Relaxed structures from a DFT study of interstitial Cu at the 90° Shockley partial in Si (Fd-3m)

They can include metastable forms and reference structures, such as a clean host or a free molecule. Learned potentials proposed many of the starting structures, and made any amorphous part.

The defect in the dipole's cell (CuSi576, charge -3), relaxed in r2SCAN:
577
Lattice="18.8602 -18.9094 0.0129 21.0645 18.9094 -0.0214 0 0 15.3992" pbc="T T T"
Si 19.645 -16.148 0.027
Si 21.832 -15.347 0.027
Si 15.061 -13 0.017
Si 21.734 -12.989 0.017
Si 17.282 -12.206 0.019
Si 23.919 -12.158 0.014
Si 10.537 -9.864 0.019
Si 17.246 -9.841 0.014
Si 23.887 -9.816 0.008
Si 19.47 -9.053 0.012
Si 19.497 -6.693 0.011
Si 8.256 -5.881 0.011
Si 15.051 -5.901 0.006
Si 21.721 -5.899 0.007
Si 28.323 -5.926 0.02
Si 28.362 -3.579 0.024
Si 8.186 -3.507 0
Si 15.155 -3.539 0.006
Si 21.822 -3.54 0.008
Si 3.679 -2.756 0.025
Si 17.419 -2.757 0.004
Si 24.053 -2.747 -0.003
Si 17.738 -0.412 0.012
Si 1.104 0.401 0.049
Si 20.27 2.749 0.005
Si 34.006 2.709 0.01
Si 7.344 2.793 0.003
Si 13.755 2.887 0.016
Si 29.321 3.429 0.031
Si 36.22 3.545 0.006
Si 15.965 3.599 0.005
Si 22.513 3.55 0.002
Si 29.353 5.827 0.017
Si 16.022 5.936 0.008
Si 22.625 5.907 0.003
Si 31.595 6.649 0
Si 18.233 6.71 0.003
Si 24.866 6.683 0.004
Si 24.895 9.048 0.003
Si 11.639 9.063 -0.011
Si 18.247 9.058 0.005
Si 13.845 9.828 0.023
Si 20.458 9.846 0.002
Si 27.129 9.832 0.013
Si 20.42 12.2 0.002
Si 27.102 12.207 0.002
Si 16.011 12.944 -0.009
Si 22.629 12.995 -0.002
Si 22.534 15.354 -0.002
Si 18.095 16.133 -0.008
Si 30.579 -2.846 0.148
Si 3.362 -0.395 0.096
Si 7.633 0.43 0.075
Si 13.815 12.162 0.053
Si 13.356 0.604 0.262
Si 31.118 -0.597 0.635
Si 11.143 0.613 1.257
Si 33.32 -0.599 1.655
Si 11.716 -3.432 1.807
Si 10.586 2.866 1.76
Si 16.318 -16.147 1.945
Si 18.52 -15.346 1.949
Si 18.414 -12.99 1.942
Si 25.023 -12.957 1.925
Si 13.884 -12.259 1.939
Si 20.622 -12.197 1.939
Si 13.879 -9.867 1.931
Si 20.583 -9.841 1.934
Si 27.179 -9.816 1.906
Si 16.115 -9.066 1.94
Si 29.398 -9.093 1.925
Si 9.421 -9.039 1.944
Si 22.791 -9.038 1.934
Si 29.386 -6.772 1.93
Si 16.148 -6.692 1.941
Si 22.812 -6.688 1.931
Si 9.428 -6.639 1.931
Si 18.39 -5.908 1.936
Si 25.027 -5.903 1.924
Si 11.675 -5.829 1.87
Si 25.111 -3.55 1.923
Si 18.496 -3.547 1.939
Si 33.73 -2.889 1.929
Si 27.33 -2.78 1.95
Si 14.045 -2.706 1.909
Si 20.738 -2.746 1.929
Si 21.031 -0.397 1.912
Si 27.581 -0.421 1.873
Si 23.293 0.399 1.862
Si 37.704 0.401 1.924
Si 23.619 2.743 1.917
Si 4.082 2.762 1.94
Si 16.981 2.752 1.936
Si 32.718 3.385 1.926
Si 19.202 3.549 1.932
Si 25.907 3.495 1.91
Si 6.233 3.61 1.91
Si 12.723 3.725 1.921
Si 32.708 5.8 1.919
Si 19.306 5.903 1.93
Si 25.988 5.87 1.919
Si 12.74 6.033 1.93
Si 14.956 6.737 1.933
Si 21.529 6.699 1.928
Si 8.341 6.77 1.863
Si 28.262 9.028 1.938
Si 14.951 9.066 1.944
Si 21.559 9.057 1.929
Si 17.151 9.85 1.931
Si 23.782 9.848 1.927
Si 17.108 12.193 1.93
Si 23.754 12.212 1.927
Si 19.303 12.99 1.926
Si 25.978 13.011 1.928
Si 19.201 15.341 1.919
Si 21.389 16.144 1.92
Si 21.08 18.504 1.933
Si 31.58 -6.007 2.017
Si 4.833 -3.533 1.953
Si 7.057 -2.704 1.959
Si 14.539 -0.382 2.006
Si 4.49 0.416 2.013
Si 16.75 0.4 1.96
Si 30.366 2.648 2.021
Si 28.244 6.631 1.956
Si 31.554 -3.682 2.082
Si 6.8 -0.336 2.114
Si 29.782 0.341 2.294
Si 11.245 -0.346 3.464
Si 34.236 0.336 3.678
Si 9.477 3.684 3.696
Si 26.078 -9.066 3.838
Si 12.763 -9.035 3.848
Si 26.073 -6.737 3.848
Si 12.781 -6.639 3.825
Si 21.818 -3.546 3.848
Si 24.043 -2.753 3.843
Si 10.658 -2.651 3.754
Si 24.271 -0.399 3.82
Si 36.554 -0.413 3.794
Si 26.488 0.375 3.771
Si 33.972 2.704 3.827
Si 13.7 2.778 3.828
Si 22.521 3.544 3.842
Si 36.199 3.529 3.839
Si 22.635 5.904 3.847
Si 9.451 6.009 3.765
Si 24.877 6.686 3.843
Si 24.912 9.06 3.846
Si 27.145 12.252 3.847
Si 22.616 12.988 3.849
Si 22.512 15.344 3.846
Si 18.093 16.147 3.843
Si 19.645 -16.146 3.873
Si 21.831 -15.342 3.873
Si 15.051 -13.015 3.861
Si 21.728 -12.991 3.864
Si 17.275 -12.217 3.864
Si 23.92 -12.192 3.859
Si 10.537 -9.872 3.863
Si 17.246 -9.853 3.86
Si 23.878 -9.848 3.855
Si 19.47 -9.061 3.858
Si 19.498 -6.702 3.856
Si 28.289 -6.036 3.85
Si 15.036 -5.876 3.864
Si 21.72 -5.901 3.854
Si 8.317 -5.802 3.864
Si 28.305 -3.728 3.856
Si 34.797 -3.603 3.885
Si 15.114 -3.502 3.869
Si 8.311 -3.389 3.855
Si 3.651 -2.765 3.868
Si 17.399 -2.745 3.865
Si 3.333 -0.404 3.877
Si 17.722 -0.401 3.921
Si 1.097 0.403 3.856
Si 13.442 0.42 3.898
Si 19.981 0.399 3.87
Si 20.279 2.748 3.852
Si 26.976 2.702 3.871
Si 7.303 2.894 3.861
Si 15.916 3.551 3.857
Si 29.349 5.823 3.911
Si 16.001 5.905 3.858
Si 31.597 6.636 3.852
Si 18.215 6.692 3.854
Si 11.646 6.771 3.851
Si 18.236 9.043 3.854
Si 11.634 9.092 3.857
Si 13.852 9.817 3.876
Si 20.446 9.841 3.853
Si 27.147 9.862 3.854
Si 13.829 12.14 3.907
Si 20.407 12.197 3.852
Si 16.007 12.963 3.864
Si 30.441 -2.866 4.015
Si 29.31 3.426 3.971
Si 7.716 0.604 4.127
Si 29.876 -0.613 4.498
Si 9.919 0.607 5.127
Si 27.671 -0.611 5.516
Si 10.456 2.852 5.628
Si 11.707 -3.44 5.738
Si 33.387 -0.42 5.715
Si 37.677 0.394 5.723
Si 8.354 6.749 5.714
Si 16.292 -16.154 5.792
Si 18.502 -15.359 5.795
Si 18.403 -12.999 5.793
Si 25.019 -12.943 5.797
Si 13.926 -12.213 5.788
Si 20.612 -12.208 5.79
Si 20.572 -9.852 5.786
Si 13.899 -9.838 5.772
Si 27.184 -9.827 5.759
Si 16.132 -9.054 5.783
Si 22.78 -9.057 5.779
Si 29.391 -9.065 5.792
Si 9.421 -9.044 5.788
Si 16.161 -6.688 5.778
Si 22.793 -6.71 5.78
Si 29.379 -6.743 5.799
Si 9.427 -6.646 5.784
Si 31.585 -5.998 5.839
Si 18.4 -5.909 5.78
Si 25.004 -5.938 5.773
Si 11.671 -5.836 5.763
Si 18.508 -3.552 5.778
Si 25.057 -3.601 5.773
Si 4.818 -3.55 5.782
Si 27.268 -2.894 5.76
Si 33.679 -2.783 5.79
Si 7.028 -2.707 5.771
Si 14.009 -2.7 5.818
Si 20.751 -2.748 5.776
Si 21.05 -0.402 5.786
Si 4.324 0.409 5.824
Si 16.59 0.406 5.844
Si 23.28 0.409 5.768
Si 16.969 2.745 5.783
Si 4.079 2.774 5.786
Si 23.599 2.755 5.775
Si 19.2 3.542 5.774
Si 25.865 3.529 5.777
Si 32.84 3.509 5.782
Si 6.237 3.631 5.802
Si 12.672 3.58 5.755
Si 12.708 5.927 5.762
Si 19.305 5.9 5.776
Si 25.975 5.893 5.778
Si 32.768 5.881 5.775
Si 14.922 6.695 5.784
Si 21.53 6.691 5.772
Si 28.227 6.667 5.808
Si 14.934 9.037 5.8
Si 21.558 9.05 5.773
Si 28.255 9.05 5.785
Si 17.14 9.826 5.78
Si 23.783 9.837 5.772
Si 17.106 12.171 5.781
Si 23.75 12.201 5.769
Si 19.296 12.991 5.776
Si 25.971 12.995 5.771
Si 19.199 15.349 5.774
Si 21.391 16.148 5.773
Si 21.09 18.511 5.753
Si 31.552 -3.675 5.891
Si 6.532 -0.372 5.883
Si 14.273 -0.341 5.945
Si 30.614 2.682 5.88
Si 31.189 0.368 6.141
Si 9.819 -0.371 7.313
Si 26.745 0.331 7.533
Si 10.41 -2.681 7.597
Si 24.429 -0.406 7.634
Si 34.481 0.385 7.613
Si 9.47 3.676 7.587
Si 9.442 6 7.641
Si 19.635 -16.15 7.723
Si 21.824 -15.349 7.722
Si 15.061 -12.998 7.721
Si 21.729 -12.992 7.716
Si 17.281 -12.204 7.719
Si 23.914 -12.163 7.713
Si 10.538 -9.863 7.714
Si 17.247 -9.84 7.714
Si 23.882 -9.822 7.708
Si 12.772 -9.056 7.7
Si 19.47 -9.053 7.711
Si 26.089 -9.041 7.684
Si 12.802 -6.674 7.675
Si 19.497 -6.693 7.71
Si 26.099 -6.704 7.698
Si 8.257 -5.881 7.71
Si 15.053 -5.9 7.706
Si 21.721 -5.9 7.707
Si 28.311 -5.941 7.719
Si 28.339 -3.602 7.722
Si 34.775 -3.603 7.706
Si 8.186 -3.508 7.699
Si 15.157 -3.538 7.705
Si 21.823 -3.541 7.705
Si 3.677 -2.756 7.721
Si 17.422 -2.757 7.703
Si 24.054 -2.748 7.697
Si 17.739 -0.411 7.711
Si 36.694 -0.406 7.684
Si 1.086 0.398 7.732
Si 19.969 0.403 7.691
Si 20.271 2.749 7.703
Si 27.011 2.688 7.658
Si 34.008 2.721 7.707
Si 7.343 2.793 7.703
Si 13.756 2.888 7.717
Si 29.313 3.433 7.738
Si 22.514 3.55 7.702
Si 36.221 3.547 7.71
Si 15.966 3.599 7.706
Si 29.358 5.829 7.716
Si 16.022 5.936 7.709
Si 22.626 5.906 7.702
Si 11.648 6.741 7.682
Si 18.233 6.71 7.702
Si 24.866 6.683 7.705
Si 31.596 6.653 7.697
Si 24.896 9.048 7.703
Si 11.638 9.064 7.69
Si 18.247 9.057 7.704
Si 13.844 9.831 7.724
Si 20.457 9.848 7.697
Si 27.129 9.832 7.713
Si 20.418 12.202 7.696
Si 27.103 12.207 7.701
Si 16.001 12.964 7.698
Si 22.628 12.996 7.696
Si 22.532 15.355 7.695
Si 18.084 16.139 7.699
Si 30.547 -2.865 7.843
Si 3.351 -0.396 7.781
Si 7.634 0.429 7.773
Si 13.811 12.166 7.757
Si 13.356 0.605 7.961
Si 31.056 -0.618 8.308
Si 11.143 0.614 8.957
Si 33.266 -0.542 9.381
Si 11.716 -3.432 9.506
Si 10.585 2.867 9.46
Si 18.411 -12.994 9.642
Si 25.02 -12.958 9.624
Si 13.894 -12.246 9.646
Si 20.617 -12.202 9.639
Si 13.888 -9.86 9.633
Si 20.578 -9.847 9.634
Si 27.177 -9.817 9.606
Si 16.121 -9.059 9.64
Si 29.396 -9.091 9.626
Si 9.423 -9.042 9.643
Si 22.785 -9.046 9.634
Si 29.382 -6.77 9.632
Si 16.153 -6.687 9.641
Si 22.804 -6.698 9.631
Si 9.429 -6.64 9.63
Si 18.394 -5.905 9.636
Si 25.016 -5.917 9.623
Si 11.676 -5.829 9.57
Si 25.097 -3.57 9.623
Si 18.499 -3.544 9.638
Si 27.308 -2.805 9.648
Si 33.7 -2.846 9.648
Si 14.047 -2.706 9.608
Si 20.743 -2.747 9.628
Si 27.566 -0.461 9.571
Si 21.037 -0.398 9.61
Si 23.302 0.396 9.561
Si 37.713 0.398 9.624
Si 23.623 2.742 9.614
Si 4.075 2.762 9.637
Si 16.981 2.752 9.636
Si 32.715 3.407 9.611
Si 19.204 3.548 9.631
Si 25.911 3.491 9.609
Si 6.228 3.609 9.607
Si 12.722 3.725 9.621
Si 32.724 5.828 9.613
Si 19.306 5.902 9.628
Si 25.991 5.866 9.618
Si 12.739 6.034 9.63
Si 14.955 6.738 9.633
Si 21.529 6.7 9.626
Si 8.339 6.77 9.562
Si 28.263 9.026 9.636
Si 14.951 9.067 9.644
Si 21.558 9.058 9.626
Si 23.782 9.848 9.625
Si 17.15 9.852 9.628
Si 17.108 12.196 9.627
Si 23.753 12.213 9.625
Si 19.305 12.986 9.62
Si 25.977 13.011 9.627
Si 19.207 15.333 9.615
Si 21.391 16.144 9.618
Si 21.082 18.504 9.626
Si 16.313 -16.154 9.652
Si 18.512 -15.35 9.651
Si 31.575 -5.998 9.718
Si 4.832 -3.532 9.651
Si 7.056 -2.705 9.658
Si 14.538 -0.381 9.707
Si 4.48 0.415 9.704
Si 16.751 0.399 9.66
Si 30.369 2.647 9.733
Si 28.248 6.628 9.657
Si 31.537 -3.671 9.784
Si 6.794 -0.337 9.809
Si 29.762 0.343 10.006
Cu 32.069 1.132 10.686
Si 11.243 -0.346 11.164
Si 34.326 0.337 11.392
Si 9.474 3.684 11.395
Si 26.077 -9.066 11.539
Si 12.765 -9.033 11.547
Si 26.071 -6.738 11.548
Si 12.783 -6.638 11.525
Si 24.043 -2.756 11.544
Si 10.657 -2.651 11.453
Si 24.277 -0.402 11.521
Si 36.642 -0.435 11.526
Si 26.492 0.365 11.47
Si 33.931 2.695 11.537
Si 13.699 2.778 11.527
Si 22.526 3.544 11.541
Si 36.19 3.515 11.545
Si 22.635 5.905 11.546
Si 9.45 6.01 11.464
Si 24.878 6.685 11.54
Si 18.237 9.041 11.549
Si 24.912 9.06 11.544
Si 20.409 12.195 11.549
Si 27.144 12.251 11.547
Si 22.617 12.987 11.548
Si 22.514 15.344 11.545
Si 18.12 16.13 11.546
Si 19.643 -16.146 11.574
Si 21.829 -15.343 11.574
Si 15.053 -13.022 11.563
Si 21.727 -12.992 11.565
Si 17.274 -12.221 11.565
Si 23.919 -12.192 11.558
Si 10.539 -9.873 11.562
Si 17.246 -9.855 11.56
Si 23.877 -9.849 11.555
Si 19.469 -9.062 11.559
Si 19.498 -6.703 11.557
Si 28.287 -6.033 11.553
Si 15.038 -5.874 11.563
Si 21.719 -5.903 11.555
Si 8.318 -5.804 11.564
Si 28.298 -3.725 11.56
Si 34.808 -3.593 11.574
Si 15.116 -3.501 11.57
Si 21.819 -3.547 11.55
Si 8.31 -3.39 11.555
Si 3.652 -2.764 11.567
Si 17.402 -2.745 11.565
Si 3.334 -0.403 11.575
Si 17.723 -0.4 11.62
Si 1.1 0.404 11.553
Si 13.441 0.42 11.599
Si 19.985 0.398 11.569
Si 20.281 2.747 11.552
Si 26.981 2.694 11.567
Si 7.299 2.894 11.558
Si 15.916 3.551 11.556
Si 29.355 5.818 11.61
Si 16.001 5.904 11.557
Si 31.604 6.638 11.551
Si 18.216 6.69 11.551
Si 11.645 6.773 11.551
Si 11.634 9.094 11.557
Si 13.853 9.823 11.575
Si 20.447 9.84 11.551
Si 27.148 9.86 11.553
Si 13.831 12.148 11.605
Si 16.011 12.969 11.559
Si 30.431 -2.854 11.72
Si 29.305 3.421 11.672
Si 7.709 0.604 11.825
Si 29.879 -0.598 12.221
Si 9.915 0.606 12.824
Si 27.664 -0.614 13.229
Si 10.453 2.852 13.327
Si 11.707 -3.439 13.438
Si 33.429 -0.428 13.4
Si 37.739 0.398 13.436
Si 8.354 6.751 13.415
Si 16.302 -16.159 13.489
Si 18.506 -15.36 13.501
Si 18.406 -13.002 13.493
Si 25.02 -12.942 13.497
Si 13.93 -12.209 13.485
Si 20.613 -12.208 13.491
Si 20.572 -9.853 13.487
Si 13.901 -9.836 13.471
Si 27.185 -9.825 13.459
Si 16.133 -9.053 13.482
Si 22.779 -9.058 13.48
Si 29.393 -9.062 13.492
Si 9.421 -9.047 13.488
Si 16.162 -6.687 13.479
Si 22.793 -6.711 13.48
Si 29.383 -6.738 13.499
Si 9.428 -6.648 13.486
Si 31.589 -5.991 13.538
Si 18.401 -5.908 13.481
Si 25.002 -5.94 13.474
Si 11.671 -5.836 13.463
Si 18.508 -3.551 13.479
Si 25.055 -3.605 13.475
Si 4.817 -3.549 13.482
Si 27.264 -2.892 13.466
Si 33.696 -2.791 13.483
Si 7.027 -2.707 13.472
Si 14.009 -2.7 13.519
Si 20.752 -2.748 13.477
Si 21.05 -0.402 13.488
Si 4.32 0.409 13.527
Si 16.591 0.406 13.544
Si 23.281 0.408 13.467
Si 16.97 2.745 13.483
Si 4.079 2.774 13.487
Si 23.6 2.754 13.476
Si 19.201 3.542 13.474
Si 25.868 3.527 13.471
Si 32.842 3.524 13.489
Si 6.237 3.632 13.502
Si 12.669 3.579 13.454
Si 12.708 5.926 13.461
Si 19.305 5.9 13.475
Si 25.974 5.892 13.475
Si 32.775 5.891 13.48
Si 14.922 6.694 13.482
Si 21.53 6.692 13.472
Si 28.226 6.664 13.503
Si 14.935 9.036 13.496
Si 28.255 9.048 13.484
Si 21.558 9.051 13.473
Si 17.143 9.821 13.475
Si 23.783 9.837 13.471
Si 17.112 12.164 13.471
Si 23.749 12.201 13.469
Si 19.304 12.981 13.478
Si 25.97 12.996 13.47
Si 19.214 15.333 13.475
Si 21.399 16.148 13.474
Si 21.128 18.515 13.469
Si 31.562 -3.666 13.586
Si 6.53 -0.372 13.585
Si 14.273 -0.341 13.645
Si 30.629 2.675 13.566
Si 31.24 0.379 13.832
Si 9.818 -0.371 15.012
Si 26.738 0.336 15.232
Si 10.41 -2.681 15.297
Si 24.423 -0.405 15.338
Si 34.512 0.373 15.299
Si 9.471 3.676 15.287
Si 9.443 5.999 15.341
Si 12.77 -9.056 15.398
Si 26.095 -9.033 15.384
Si 12.801 -6.674 15.375
Si 26.109 -6.692 15.398
Si 34.794 -3.631 15.388
Si 36.723 -0.41 15.369
Si 19.966 0.404 15.392
Si 27.012 2.695 15.361
Si 11.649 6.739 15.381
